Relaxed structures: Ca(OH)2 on In2Se3-tet

In the stack, the two sheets are strained by up to about 3% to share a cell.

The stack (Ca4H8In6O8Se9), relaxed in r2SCAN+rVV10:
35
Lattice="7.0753 0 0 3.5377 6.1274 0 0 0 27.3809" pbc="T T F"
Se 0 0 7.026
Se 3.538 2.043 7.025
Se 7.075 4.085 7.027
In 4.717 0.001 8.319
In 1.18 2.042 8.32
In 4.716 4.085 8.319
Se 2.36 0.001 9.991
Se 5.895 2.044 9.991
Se 2.359 4.083 9.991
In 2.357 0.009 12.507
In 5.891 2.035 12.506
In 2.365 4.083 12.508
Se 0.001 0 13.732
Se 3.54 2.044 13.739
Se 7.072 4.083 13.694
H 2.081 1.195 16.154
H 5.617 1.187 16.153
H 3.849 4.257 16.152
H 7.383 4.254 16.176
O 2.075 1.187 17.116
O 5.614 1.194 17.115
O 3.847 4.251 17.114
O 7.391 4.257 17.138
Ca 0.309 0.169 18.278
Ca 3.847 0.171 18.282
Ca 2.079 3.233 18.282
Ca 5.617 3.234 18.282
O 3.848 2.213 19.433
O 7.385 2.211 19.433
O 5.615 5.277 19.433
O 9.155 5.277 19.433
H 3.848 2.213 20.395
H 7.385 2.212 20.395
H 5.616 5.277 20.395
H 9.155 5.277 20.395
